Relaxed structures: P21/m ZrSe3(001) on Fm-3m NaCl(100)

3 cells of ZrSe3(001) on 4 of NaCl(100), with [100] along [001]; the film is strained by +2.5% and −1.6% in the plane and +0.6% along its normal. The learned potential PET-MAD placed the film on the substrate, for up to three pairs of terminations. DFT then relaxed up to 6 Å on each side of the interface, with the rest of the substrate held and the rest of the film rigid, and the same atoms of each slab alone.

The interface (28 Cl, 28 Na, 54 Se and 18 Zr atoms), relaxed in r2SCAN+rVV10:
128
Lattice="3.9255 3.9255 0 -7.8509 7.8509 0 0 0 60.48" pbc="T T F"
Cl -1.96 1.96 7.55
Cl -5.885 5.886 7.55
Cl -1.96 5.886 7.55
Cl -5.885 9.811 7.55
Na -3.922 3.924 7.656
Na 0.003 3.925 7.656
Na -7.848 7.85 7.656
Na -3.922 7.85 7.656
Na -1.952 1.968 10.364
Cl -3.923 3.925 10.395
Cl 0.002 3.925 10.395
Na -5.877 5.893 10.364
Na -1.952 5.893 10.364
Cl -7.848 7.85 10.395
Cl -3.923 7.85 10.395
Na -5.877 9.819 10.364
Na 0 0 13.162
Cl -1.963 1.963 13.162
Cl 1.963 1.963 13.162
Na -3.926 3.926 13.162
Na 0 3.926 13.162
Cl -5.888 5.888 13.162
Cl -1.963 5.888 13.162
Na -3.925 7.851 13.162
Cl 0 0 15.938
Na -1.963 1.963 15.938
Na 1.963 1.963 15.938
Cl -3.925 3.925 15.938
Cl 0 3.926 15.938
Na -5.888 5.888 15.938
Na -1.963 5.888 15.938
Cl -3.925 7.851 15.938
Na 0 0 18.713
Cl -1.963 1.963 18.713
Cl 1.963 1.963 18.713
Na -3.926 3.926 18.713
Na 0 3.926 18.713
Cl -5.888 5.888 18.713
Cl -1.963 5.888 18.713
Na -3.925 7.851 18.713
Cl -0.002 0.009 21.506
Na -1.964 1.97 21.522
Na 1.964 1.969 21.519
Cl -3.924 3.928 21.478
Cl 0.005 3.926 21.495
Na -5.888 5.89 21.507
Na -1.964 5.893 21.481
Cl -3.932 7.86 21.481
Na -3.929 3.931 24.23
Na -0.001 3.935 24.241
Cl -1.971 5.899 24.231
Na -3.93 7.853 24.225
Na 0.004 0.009 24.261
Cl -1.972 1.983 24.343
Cl -5.882 5.882 24.296
Cl -5.879 9.819 24.336
Se -5.103 7.598 27.626
Se 0.109 2.352 27.66
Se 1.781 4.007 27.665
Se -2.51 4.958 27.686
Se -0.85 6.623 27.651
Se -3.446 9.27 27.695
Zr -0.362 4.492 29.311
Zr -2.979 7.108 29.308
Zr -5.602 9.721 29.308
Se -2.328 2.526 30.233
Se -4.944 5.144 30.232
Se -7.562 7.76 30.232
Se 0.945 3.182 31.305
Se -1.67 5.801 31.307
Se -4.291 8.414 31.303
Zr -1.02 1.217 32.225
Zr -3.638 3.834 32.225
Zr -6.254 6.451 32.225
Se -1.523 3.414 33.855
Se 0.819 5.597 33.91
Se -4.14 6.031 33.855
Se -1.798 8.214 33.91
Se -6.757 8.648 33.855
Se -4.415 10.831 33.91
Se 0.823 3.147 37.129
Se -1.794 5.764 37.129
Se -4.411 8.381 37.129
Se -0.748 1.398 37.184
Se -3.365 4.015 37.184
Se -5.982 6.632 37.184
Zr -1.252 3.596 38.818
Zr -3.869 6.213 38.818
Zr -6.486 8.83 38.818
Se 0.704 5.557 39.748
Se -1.913 8.174 39.748
Se -4.53 10.791 39.748
Se 0.055 2.289 40.81
Se -2.562 4.906 40.81
Se -5.179 7.523 40.81
Zr 2.011 4.248 41.742
Zr -0.606 6.865 41.742
Zr -3.223 9.482 41.742
Se -2.417 2.52 43.372
Se -0.075 4.703 43.427
Se -5.034 5.137 43.372
Se -2.692 7.32 43.427
Se -7.651 7.754 43.372
Se -5.309 9.937 43.427
Se -0.071 2.253 46.646
Se -2.688 4.87 46.646
Se -5.305 7.487 46.646
Se 2.284 4.43 46.701
Se -0.333 7.047 46.701
Se -2.95 9.664 46.701
Zr -2.146 2.702 48.335
Zr -4.763 5.319 48.335
Zr -7.38 7.936 48.335
Se -0.188 4.664 49.272
Se -2.805 7.281 49.272
Se -5.422 9.898 49.272
Se -0.84 1.394 50.318
Se -3.457 4.011 50.318
Se -6.074 6.628 50.318
Zr 1.112 3.35 51.264
Zr -1.505 5.967 51.264
Zr -4.122 8.584 51.264
Se -1.011 3.828 52.927
Se 0.631 5.5 52.902
Se -3.628 6.445 52.927
Se -1.986 8.117 52.902
Se -6.245 9.062 52.927
Se -4.603 10.734 52.902

The strained slab of P21/m ZrSe3(001) alone (54 Se and 18 Zr atoms), relaxed in r2SCAN+rVV10:
72
Lattice="3.9255 3.9255 0 -7.8509 7.8509 0 0 0 38.4" pbc="T T F"
Se 0.115 2.352 6.576
Se 1.779 4.014 6.581
Se -2.502 4.969 6.575
Se -0.838 6.631 6.582
Se -5.119 7.586 6.576
Se -3.455 9.248 6.582
Zr -0.363 4.49 8.225
Zr -2.98 7.107 8.225
Zr -5.596 9.724 8.225
Se -2.326 2.526 9.152
Se -4.944 5.143 9.152
Se -7.56 7.76 9.152
Se 0.947 3.182 10.221
Se -1.67 5.799 10.221
Se -4.287 8.416 10.221
Zr -1.019 1.217 11.145
Zr -3.636 3.834 11.145
Zr -6.253 6.451 11.145
Se -1.521 3.414 12.774
Se 0.821 5.597 12.829
Se -4.138 6.031 12.774
Se -1.796 8.214 12.829
Se -6.755 8.648 12.774
Se -4.413 10.831 12.829
Se 0.825 3.148 16.048
Se -1.792 5.764 16.048
Se -4.409 8.381 16.048
Se -0.746 1.398 16.104
Se -3.363 4.015 16.104
Se -5.98 6.632 16.104
Zr -1.25 3.596 17.738
Zr -3.867 6.213 17.738
Zr -6.484 8.83 17.738
Se 0.706 5.557 18.667
Se -1.911 8.174 18.667
Se -4.528 10.791 18.667
Se 0.057 2.289 19.729
Se -2.56 4.906 19.729
Se -5.177 7.523 19.729
Zr 2.013 4.248 20.662
Zr -0.604 6.865 20.662
Zr -3.221 9.482 20.662
Se -2.415 2.52 22.292
Se -0.073 4.703 22.346
Se -5.032 5.137 22.292
Se -2.69 7.32 22.346
Se -7.649 7.754 22.292
Se -5.307 9.937 22.346
Se -0.069 2.253 25.566
Se 2.285 4.43 25.621
Se -2.686 4.87 25.566
Se -0.332 7.047 25.621
Se -5.303 7.487 25.566
Se -2.949 9.664 25.621
Zr -2.144 2.702 27.255
Zr -4.761 5.319 27.255
Zr -7.378 7.936 27.255
Se -0.187 4.664 28.191
Se -2.803 7.281 28.191
Se -5.42 9.898 28.191
Se -0.838 1.394 29.237
Se -3.455 4.011 29.237
Se -6.072 6.628 29.237
Zr 1.114 3.35 30.183
Zr -1.503 5.967 30.183
Zr -4.12 8.584 30.183
Se -1.009 3.828 31.846
Se 0.633 5.5 31.821
Se -3.626 6.445 31.846
Se -1.984 8.117 31.821
Se -6.243 9.062 31.846
Se -4.601 10.734 31.821
